Relaxed structures: amorphous Si86Ca14 oxynitride with 25% N

A learned potential made each cell by melting and quenching, and DFT then relaxed it at 0 K.

A cell of the glass, with its volume free (Ca5N16O47Si33), relaxed in r2SCAN+rVV10:
101
Lattice="10.8824 0 0 0 10.8824 0 0 0 10.8824" pbc="T T T"
Si 3.207 0.875 0.032
O 2.359 2.25 0.425
Si 7.996 7.608 0.443
O 4.337 6.504 0.535
O 8.652 6.099 0.782
Si 5.069 7.909 0.804
Si 9.689 1.905 0.88
N 8.972 3.404 0.876
O 10.83 10.117 1.211
O 6.109 4.275 1.257
Si 2.225 5.479 1.345
O 6.563 7.544 1.262
O 8.783 8.697 1.348
N 4.135 0.574 1.393
O 8.704 0.672 1.372
Si 1.44 2.687 1.744
O 1.171 4.275 1.678
O 1.485 6.869 1.826
Si 9.312 10.121 1.875
O 0.043 1.953 1.977
O 4.301 8.705 2.004
O 3.564 4.982 2.282
Si 4.639 10.214 2.47
Si 5.074 4.296 2.569
O 6.248 10.309 2.728
Si 3.779 1.552 2.782
O 4.863 2.712 2.807
Ca 8.209 4.855 2.775
O 2.354 2.264 3.014
Si 0.655 7.125 3.23
O 10.069 6.266 3.481
O 8.776 10.108 3.479
N 3.861 0.143 3.776
N 5.876 4.935 3.899
N 0.452 8.625 3.89
Si 7.212 10.128 4.006
O 1.384 5.985 4.176
O 6.966 8.717 4.744
O 9.342 4.287 4.758
Si 10.8 5.347 4.881
Ca 3.528 5.854 4.865
Si 2.951 0.195 5.187
O 6.852 0.193 5.249
N 1.176 0.362 5.211
Ca 9.113 7.863 5.177
Si 0.888 9.512 5.192
O 5.871 2.55 5.273
Si 5.878 4.18 5.423
O 0.844 4.07 5.486
O 2.625 9.406 5.517
N 4.619 7.718 5.723
O 8.311 2.085 6.039
Si 6.784 1.53 6.108
Si 8.702 3.647 6.129
Si 6.209 8.018 6.094
N 10.452 6.268 6.249
O 7.353 6.895 6.226
O 3.617 1.103 6.271
O 4.576 4.503 6.32
O 7.251 4.365 6.416
O 2.167 7.142 6.561
Si 3.33 8.295 6.563
N 0.132 8.936 6.689
Si 0.886 0.921 6.8
Si 0.516 3.835 7.046
Si 0.588 7.267 7.075
O 10.258 0.564 7.255
O 1.287 2.413 7.25
O 9.796 3.732 7.333
O 6.163 1.458 7.635
Ca 3.715 2.825 7.563
N 6.136 8.676 7.746
O 8.585 9.539 7.654
O 1.768 0.066 7.834
Si 10.141 9.924 7.823
N 3.47 9.044 8.108
O 1.369 4.65 8.154
Ca 6.957 6.081 8.198
N 4.611 6.56 8.729
O 0.656 7.056 8.71
Si 4.812 8.208 8.769
Si 7.419 9.178 8.756
Si 2.898 10.458 8.837
Si 5.895 0.955 9.194
N 4.134 0.773 9.385
Si 0.917 5.604 9.415
O 10.566 9.77 9.38
O 6.904 10.602 9.473
N 7.846 7.879 9.712
O 4.763 4.246 9.928
O 7.506 4.567 9.892
O 10.352 5.067 9.959
Si 3.967 5.738 9.995
O 6.288 2.193 10.205
O 4.972 8.794 10.321
N 2.066 10.593 10.373
O 10.514 1.266 10.458
N 2.289 5.504 10.469
Si 6.204 3.765 10.579
Si 0.349 10.656 10.584
Si 8.982 4.724 10.778

A cell of the glass, with its volume free (Ca6N16O48Si33), relaxed in r2SCAN+rVV10:
103
Lattice="11.3415 0 0 0 11.3415 0 0 0 11.3415" pbc="T T T"
O 8.5 9.319 0.102
O 7.03 2.22 0.311
O 1.486 3.52 0.42
O 6.072 8.647 0.594
O 4.007 0.272 0.705
O 2 9.534 0.812
O 10.477 4.625 1.003
Si 8.903 4.674 1.324
O 5.767 3.885 1.571
O 5.139 6.52 1.742
Si 6.958 2.779 1.821
Si 5.854 7.978 2.003
O 8.404 3.41 2.207
Si 3.687 0.505 2.281
O 8.784 5.948 2.308
Si 1.676 9.572 2.378
O 7.559 10.875 2.428
Si 5.313 5.089 2.492
Ca 9.271 9.568 2.529
O 3.36 2.091 2.617
O 7.292 7.86 2.782
O 0.156 9.738 2.915
O 2.447 10.977 2.851
O 4.946 8.875 2.965
O 6.577 1.943 3.144
O 4.954 0.082 3.197
Si 6.546 0.283 3.347
N 2.308 8.266 3.276
Si 7.791 6.46 3.486
N 4.093 4.565 3.652
N 6.46 5.449 3.742
Si 3.191 3.072 3.89
Ca 2.045 6.059 3.94
Si 3.804 8.418 4.006
O 1.657 3.608 4.17
O 4.372 6.966 4.645
Si 5.104 5.517 4.825
O 8.565 6.796 4.847
O 6.934 0.191 4.957
N 9.03 9.536 4.998
Ca 0.922 9.535 5.094
O 3.686 2.271 5.244
O 10.631 2.992 5.329
O 3.695 9.333 5.35
Si 0.755 3.675 5.621
O 0.448 5.32 5.6
O 10.87 7.729 5.59
Ca 6.011 2.447 5.672
Si 9.231 8.036 5.707
Si 8.267 10.847 5.701
O 9.295 0.771 5.913
N 2.128 7.313 6.078
O 5.427 4.851 6.197
Si 9.447 2.363 6.269
O 8.02 3.103 6.299
Si 0.613 6.755 6.409
Si 3.221 8.441 6.681
Si 3.02 2.181 6.851
N 1.641 3.132 6.891
O 7.618 10.359 7.128
N 8.74 7.775 7.381
O 4.627 8.242 7.525
O 2.313 9.464 7.54
N 2.659 0.739 7.567
O 4.45 2.734 7.591
Ca 7.022 4.843 7.734
O 10.125 2.455 7.787
N 0.036 6.828 7.998
Si 8.062 9.204 8.164
Si 9.698 6.669 8.437
N 9.255 5.075 8.465
Si 2.687 10.738 8.55
Ca 0.844 1.647 8.787
O 2.751 6.174 8.786
Si 9.554 3.507 8.928
Si 5.056 8.841 8.99
O 9.315 9.817 9.05
Si 4.605 2.966 9.228
Si 1.172 6.577 9.208
N 6.773 8.941 9.282
O 8.165 2.823 9.398
N 4.22 10.293 9.393
N 5.84 3.997 9.635
O 3.088 3.414 9.713
N 1.466 10.808 9.713
O 4.789 1.512 9.902
O 9.626 7.383 9.938
O 4.649 7.656 10.054
O 10.626 3.094 10.155
N 0.87 5.206 10.159
Si 3.251 6.939 10.189
N 1.782 7.874 10.19
Si 9.694 8.953 10.37
Si 7.134 3.431 10.513
Si 4.786 0.083 10.604
Si 2.364 4.459 10.689
Si 1.289 9.469 10.698
Si 6.954 9.519 10.924
O 6.326 10.995 10.958
O 11.025 9.325 11.134
Si 0.067 4.123 11.151
O 7.994 4.649 11.318
O 3.307 5.665 11.264

A cell of the glass, with its volume free (Ca5N16O47Si33), relaxed in r2SCAN+rVV10:
101
Lattice="11.0989 0 0 0 11.0989 0 0 0 11.0989" pbc="T T T"
Si 1.607 1.695 0.021
O 6.104 5.597 0.013
O 0.758 0.125 0.131
O 2.449 9.096 0.279
N 3.164 1.572 0.5
O 9.528 8.234 0.518
O 9.782 3.939 0.847
Si 6.051 7.017 0.806
O 4.478 7.585 0.776
N 6.608 0.876 0.931
Si 3.633 3.11 0.898
Si 8.023 11.052 0.939
N 9.303 1.152 1.085
Si 8.654 2.774 1.165
O 5.292 2.932 1.193
N 0.721 2.264 1.43
Si 10.884 0.84 1.582
N 7.897 9.867 2.079
O 2.834 3.683 2.219
Si 6.197 1.819 2.34
N 6.376 6.853 2.388
N 7.671 2.739 2.672
Si 1.266 3.347 2.714
O 9.178 6.017 2.664
O 0.568 4.843 2.838
O 0.178 11.039 2.804
Ca 2.629 0.671 3.193
N 5.119 1.037 3.222
Si 7.686 6.394 3.27
Ca 4.277 7.71 3.265
Si 8.345 9.234 3.437
Si 10.322 5.337 3.625
O 9.675 3.911 4.126
O 8.034 7.815 4.114
N 1.126 2.461 4.166
Si 8.097 3.518 4.167
N 7.308 5.059 4.291
N 4.431 9.817 4.642
O 9.047 10.083 4.584
Si 5.077 0.289 4.685
O 5.179 3.606 4.767
O 10.64 6.377 4.827
O 2.592 7.937 4.806
Ca 11.006 0.51 5.019
O 4.98 6.464 5.044
Si 5.821 5.079 5.098
O 1.827 10.574 5.108
Si 2.902 9.422 5.347
O 3.957 1.317 5.426
O 7.944 2.455 5.416
O 6.528 0.216 5.485
Si 1.409 3.117 5.7
Si 4.109 2.916 5.821
N 2.816 3.961 5.825
Si 8.981 9.684 6.229
Si 7.627 1.123 6.294
Ca 2.653 6.249 6.337
Si 10.544 7.094 6.334
Ca 5.645 8.483 6.263
O 10.352 8.783 6.286
O 9.01 0.244 6.582
O 6.144 4.877 6.653
N 7.711 8.937 6.948
N 0.498 2.758 7.013
O 9.116 6.573 6.99
O 3.305 9.16 7.016
O 0.73 6.735 7.157
O 4.645 2.686 7.367
O 6.919 1.407 7.719
Si 8.153 7.581 7.848
O 4.619 0.038 8.093
Si 5.875 5.454 8.086
O 6.63 6.905 8.146
Si 5.363 1.501 8.172
Si 3.552 9.963 8.416
O 4.286 5.618 8.456
Si 0.774 3.331 8.569
O 1.938 4.515 8.751
O 6.534 4.321 8.989
O 2.191 10.497 9.139
O 10.548 3.925 9.343
N 8.971 7.977 9.283
O 4.171 8.824 9.43
O 1.237 2.161 9.635
Si 3.124 5.203 9.582
O 5.325 1.914 9.723
O 0.363 8.783 9.929
O 8.578 5.457 10.245
O 2.732 6.683 10.16
Si 10.338 7.666 10.293
Si 7.205 4.659 10.397
Si 1.39 9.892 10.42
Si 10.036 4.825 10.565
O 10.943 6.188 10.629
O 8.185 10.335 10.573
Si 3.476 8.021 10.678
Si 8.251 8.717 10.665
O 3.593 4.259 10.813
Si 6.189 2.113 11.015
N 7.542 3.118 10.987
O 6.809 8.105 10.984

A cell of the glass, with its volume free (Ca6N16O48Si33), relaxed in r2SCAN+rVV10:
103
Lattice="11.3512 0 0 0 11.3512 0 0 0 11.3512" pbc="T T T"
O 9.489 10.4 0.024
Si 9.684 0.648 0.43
N 4.433 6.294 0.373
N 1.269 2.923 0.713
O 3.874 3.705 0.698
O 5.821 0.918 1.019
Ca 4.816 8.602 0.954
Si 7.093 2.007 1.133
Ca 11.306 4.845 1.051
Ca 6.559 4.875 1.114
O 11.115 0.603 1.16
Si 4.211 0.72 1.173
O 3.802 10.547 1.216
O 8.328 0.85 1.347
Si 3.818 5.183 1.426
N 8.543 6.173 1.549
Ca 7.642 10.011 1.603
Si 0.208 2.117 1.721
O 10.286 3.059 1.9
O 2.213 5.433 1.851
O 6.768 2.897 2.426
O 3.692 1.584 2.504
N 4.775 5.088 2.836
O 6.099 9.009 2.777
Si 8.761 6.519 3.167
N 0.831 1.649 3.308
Si 1.952 5.053 3.415
Si 2.466 1.973 3.521
O 0.345 5.096 3.473
O 9.993 7.611 3.515
O 2.57 3.587 3.768
Ca 5.26 2.969 3.934
O 9.157 5.167 4.037
O 7.494 7.157 3.974
O 8.932 9.924 4.019
Si 4.327 5.883 4.232
Si 6.259 8.213 4.154
O 2.692 6.127 4.349
O 4.973 7.31 4.528
O 9.732 1.033 4.553
Si 11.191 1.748 4.728
Si 10.598 4.803 4.657
Si 9.945 8.751 4.664
O 7.067 0.332 4.81
O 3.131 1.374 4.886
O 11.328 9.627 4.884
Si 8.664 11.28 4.945
O 10.839 3.289 5.158
O 4.564 4.752 5.447
O 6.396 9.203 5.449
O 10.97 5.87 5.827
N 0.679 0.883 5.944
Si 6.72 10.637 6.105
N 9.449 8.145 6.239
Si 0.589 10.499 6.15
Si 2.412 0.805 6.253
N 2.294 10.43 6.431
N 8.411 10.688 6.579
Si 10.202 6.764 6.941
O 4.204 8.502 6.976
Si 4.354 4.988 7.058
O 5.672 11.263 7.117
O 5.374 6.199 7.313
Si 9.325 9.501 7.411
N 3.346 1.418 7.502
N 11.019 9.968 7.506
O 2.792 5.16 7.577
Si 3.129 9.521 7.64
O 4.891 3.681 7.808
O 9.355 5.712 7.836
Si 5.067 7.613 8.012
O 11.193 7.325 8.12
Si 4.549 0.327 8.258
O 1.993 8.577 8.314
O 6.455 8.34 8.408
Si 0.442 8.779 8.459
Si 3.954 2.602 8.579
O 0.346 4.552 8.681
O 9.202 3.327 8.807
Si 10.068 4.707 8.907
N 3.793 10.379 8.913
Si 1.956 4.75 8.958
N 8.88 9.062 9.059
O 5.051 1.55 9.233
O 4.223 7.277 9.311
N 2.757 3.335 9.573
Si 7.379 8.358 9.735
O 0.153 9.324 9.994
O 2.089 5.904 10.105
O 7.694 6.811 10.268
Si 8.853 3.175 10.424
Si 9.938 9.154 10.421
O 9.717 1.762 10.635
N 9.652 4.933 10.601
Si 3.319 6.918 10.607
Ca 2.339 10.346 10.803
O 6.828 9.128 11.037
N 7.414 3.053 11.212
O 9.905 7.744 11.223
O 2.744 8.271 11.236
O 3.303 1.303 11.28
Si 2.702 2.849 11.261
Si 8.925 6.398 11.285

A cell of the glass, with its volume free (Ca5N16O49Si34), relaxed in r2SCAN+rVV10:
104
Lattice="11.1924 0 0 0 11.1924 0 0 0 11.1924" pbc="T T T"
O 5.561 1.12 0.008
O 7.645 10.841 0.088
Ca 3.926 8.956 0.624
Si 1.501 1.995 0.839
O 1.746 3.597 0.924
O 9.94 10.283 0.922
N 3.122 1.452 1.095
Si 9.823 2.347 1.436
Si 8.513 10.959 1.426
Si 7.391 6.313 1.471
N 9.06 6.369 1.514
O 2.66 7.556 1.546
O 2.371 10.262 1.567
O 0.115 1.704 1.691
O 8.686 1.306 1.908
O 0.31 5.288 1.927
O 6.323 7.469 2.07
Ca 0.59 9.291 2.132
N 4.914 10.545 2.116
Si 3.415 0.114 2.187
O 9.561 3.723 2.227
O 6.855 4.969 2.257
Si 1.533 4.291 2.384
Si 9.955 5.32 2.456
N 7.801 10.156 2.718
Si 2.47 7.038 3.035
N 2.631 5.276 3.137
Si 6.112 10.349 3.226
O 1.389 3.027 3.441
O 2.874 0.714 3.61
Si 5.732 7.527 3.647
N 1.053 7.63 3.739
Si 9.09 9.909 3.849
N 10.449 10.844 3.821
Si 6.658 4.884 3.856
N 4.114 7.056 3.922
O 10.105 5.804 4.019
O 9.521 8.352 4.008
O 5.144 4.369 4.169
O 5.979 9.021 4.198
Si 3.876 5.391 4.254
O 5.972 0.409 4.358
Si 2.06 1.865 4.363
O 6.68 6.424 4.44
Si 10.767 7.28 4.407
O 7.794 3.967 4.496
O 9.74 2.111 5.009
Si 10.609 0.7 5.103
O 8.188 10.573 5.182
O 0.943 1.197 5.313
O 3.15 2.608 5.328
Si 6.889 0.522 5.636
Si 8.573 3.064 5.573
O 3.347 5.226 5.846
O 7.424 1.976 6.047
O 10.763 7.368 6.048
Si 2.884 3.759 6.397
O 9.129 4.07 6.719
N 10.116 11.114 6.703
O 1.308 3.732 6.811
Si 8.568 10.358 6.799
N 6.883 10.813 7.099
O 8.788 8.86 7.297
Si 10.079 7.806 7.412
O 4.114 10.642 7.554
O 3.847 3.548 7.698
O 1.492 11.184 7.803
Ca 4.112 6.608 7.863
O 5.546 8.41 7.851
Si 5.578 10.009 7.907
Si 11.155 10.651 7.971
Si 9.307 4.949 8.089
O 0.136 8.914 8.069
Si 0.628 3.513 8.269
N 9.302 6.612 8.254
O 10.945 2.147 8.453
Si 2.915 11.049 8.6
O 10.83 4.692 8.684
O 5.764 5.601 8.987
O 2.236 7.241 8.965
Si 3.331 2.964 9.118
Ca 7.342 7.717 9.086
N 8.214 4.32 9.221
O 1.856 3.591 9.3
N 3.447 1.267 9.392
O 7.468 1.511 9.429
Si 1.469 8.504 9.508
O 5.929 10.357 9.493
N 10.405 10.962 9.496
O 2.606 9.754 9.589
Si 10.705 1.42 9.919
Si 6.77 4.936 10.03
Si 8.094 2.872 10.135
O 8.992 8.599 10.236
Si 6.651 0.387 10.291
O 4.188 3.319 10.451
O 0.977 1.431 10.605
Si 10.192 9.588 10.604
Ca 10.244 6.576 10.685
N 0.384 8.594 10.76
N 9.595 2.367 10.87
Si 4.118 1.742 10.972
O 6.845 3.566 10.987
O 7.003 6.238 11.045

A cell of the glass, with its volume free (Ca5N16O47Si33), relaxed in r2SCAN+rVV10:
101
Lattice="11.1431 0 0 0 11.1431 0 0 0 11.1431" pbc="T T T"
Ca 0.868 4.008 0.041
Si 1.713 9.724 0.013
O 3.156 4.079 0.111
N 9.499 8.667 0.089
O 5.749 3.759 0.152
Si 4.287 2.988 0.339
Si 9.109 10.348 0.323
O 7.52 10.314 0.547
Si 7.313 3.301 0.589
O 4.326 7.457 0.572
N 4.992 10.932 0.802
O 7.12 1.71 0.968
Si 10.23 7.548 1.124
Si 6.559 0.252 1.256
O 1.96 9.576 1.59
O 4.25 2.35 1.823
O 9.547 11.025 1.824
O 7.848 3.979 1.98
Si 4.228 7.563 2.129
Si 4.653 10.599 2.449
O 1.817 2.804 2.491
O 10.441 2.467 2.612
O 2.742 7.162 2.711
N 10.327 7.577 2.722
O 0.154 4.916 2.775
O 4.51 9.041 2.788
Si 10.294 0.873 2.905
O 5.236 6.556 2.92
O 6.208 11.108 2.869
O 0.637 0.318 3.018
N 3.255 0.28 3.046
Si 3.187 2.007 2.976
Si 1.86 10.413 2.99
Si 0.5 3.392 3.255
Si 7.408 3.913 3.536
N 5.708 3.773 3.575
Si 10.91 6.292 3.633
Si 5.649 5.494 4.023
Si 2.258 7.714 4.145
Ca 8.876 9.465 4.084
N 1.589 9.276 4.174
N 7.342 5.468 4.251
O 9.546 0.741 4.369
O 8.276 2.906 4.435
O 3.508 2.584 4.46
O 1.063 6.659 4.572
O 0.743 3.356 4.824
O 9.842 5.985 4.826
Si 4.801 3.426 4.964
O 7.838 7.944 5.046
Si 8.276 6.448 5.207
O 3.462 7.743 5.227
N 4.656 5.13 5.4
Si 9.047 1.94 5.49
O 10.388 9.104 5.58
Si 0.771 9.584 5.694
O 0.963 0.047 5.959
N 5.54 2.705 6.299
O 7.892 1.154 6.389
Si 0.485 3.216 6.441
N 10.044 2.685 6.616
Ca 10.843 7.102 6.683
O 5.577 11.069 6.693
O 8.414 6.068 6.823
Si 2.984 8.075 6.786
Si 6.348 1.321 6.851
N 1.456 8.648 6.898
Si 4.571 5.734 6.989
O 1.085 4.647 7.112
O 1.578 2.241 7.152
Si 1.554 0.638 7.341
O 4.188 8.962 7.43
N 3.153 6.524 7.454
O 5.876 6.566 7.509
O 3.091 0.225 7.611
Si 4.451 10.501 7.733
Si 5.59 3.412 7.896
N 4.149 4.386 8.116
Si 2.344 5.17 8.09
Si 7.338 6.016 8.069
O 6.898 4.39 8.196
O 6.322 1.969 8.419
O 0.545 0.2 8.546
Ca 8.798 2.533 8.792
O 10.635 7.454 8.908
O 5.097 10.734 9.201
N 7.936 6.744 9.424
N 1.669 5.628 9.561
Si 11.049 0.659 9.96
Si 0.697 6.912 9.967
Si 9.345 7.301 9.987
O 11.111 2.232 10.147
O 9.446 0.175 10.166
O 4.11 1.76 10.4
Ca 4.284 5.842 10.359
O 2.871 10.481 10.368
Si 4.272 0.131 10.483
O 1.424 8.259 10.54
O 8.35 3.535 10.586
N 10.575 6.376 11.102
O 0.478 10.781 11.102
